Relaxed crystal structures

B8O (Cm), relaxed in r2SCAN+rVV10:
{"group": "Cm", "cell": {"a": 8.761, "b": 5.296, "c": 9.108, "beta": 110.21}, "sites": [["B", "2a", 0, 0, 0], ["B", "2a", 0.0739, 0, 0.6544], ["B", "2a", 0.2031, 0, 0.9859], ["B", "2a", 0.3726, 0, 0.143], ["B", "2a", 0.4972, 0, 0.4753], ["B", "2a", 0.5795, 0, 0.1522], ["B", "2a", 0.7054, 0, 0.4825], ["B", "2a", 0.8664, 0, 0.6529], ["B", "4b", 0.0023, 0.2196, 0.2057], ["B", "4b", 0.0753, 0.261, 0.9212], ["B", "4b", 0.077, 0.2347, 0.4129], ["B", "4b", 0.2022, 0.166, 0.818], ["B", "4b", 0.207, 0.3304, 0.3133], ["B", "4b", 0.3672, 0.3343, 0.8242], ["B", "4b", 0.3715, 0.17, 0.3087], ["B", "4b", 0.4947, 0.2371, 0.7173], ["O", "2a", 0.1036, 0, 0.5044], ["O", "2a", 0.4646, 0, 0.6256], ["O", "2a", 0.6116, 0, 0.0065]]}

C2O3F2 (P212121), relaxed in r2SCAN+rVV10:
{"group": "P2_12_12_1", "cell": {"a": 6.374, "b": 6.845, "c": 15.622}, "sites": [["C", "4a", 0.0605, 0.0811, 0.0311], ["C", "4a", 0.1115, 0.5349, 0.1672], ["C", "4a", 0.2161, 0.0501, 0.2661], ["C", "4a", 0.2439, 0.436, 0.8938], ["O", "4a", 0.0928, 0.2507, 0.037], ["O", "4a", 0.0883, 0.1022, 0.3321], ["O", "4a", 0.1088, 0.4767, 0.4439], ["O", "4a", 0.1723, 0.9779, 0.1999], ["O", "4a", 0.1933, 0.4198, 0.2124], ["O", "4a", 0.2457, 0.7112, 0.3549], ["F", "4a", 0.0816, 0.5536, 0.8946], ["F", "4a", 0.0942, 0.9003, 0.7897], ["F", "4a", 0.1872, 0.9566, 0.9936], ["F", "4a", 0.2044, 0.623, 0.1028]]}

OF2 (Pnma), relaxed in r2SCAN+rVV10:
{"group": "Pnma", "cell": {"a": 9.57, "b": 3.085, "c": 5.317}, "sites": [["O", "4c", 0.1208, 0.25, 0.0799], ["F", "4c", 0.047, 0.25, 0.3081], ["F", "4c", 0.2612, 0.25, 0.1549]]}

C12F12 (P63/m), relaxed in r2SCAN+rVV10:
{"group": "P6_3/m", "cell": {"a": 8.851, "c": 8.203}, "sites": [["C", "6h", 0.0352, 0.5146, 0.25], ["C", "6h", 0.3367, 0.0242, 0.25], ["C", "6h", 0.4896, 0.2095, 0.25], ["C", "6h", 0.5426, 0.3858, 0.25], ["F", "12i", 0.0251, 0.2587, 0.1176], ["F", "12i", 0.1267, 0.6032, 0.1179]]}

COF2 (P-421m), relaxed in r2SCAN+rVV10:
{"group": "P-42_1m", "cell": {"a": 4.414, "c": 5.603}, "sites": [["C", "2c", 0, 0.5, 0.2923], ["O", "2c", 0, 0.5, 0.5019], ["F", "4e", 0.1699, 0.6699, 0.154]]}
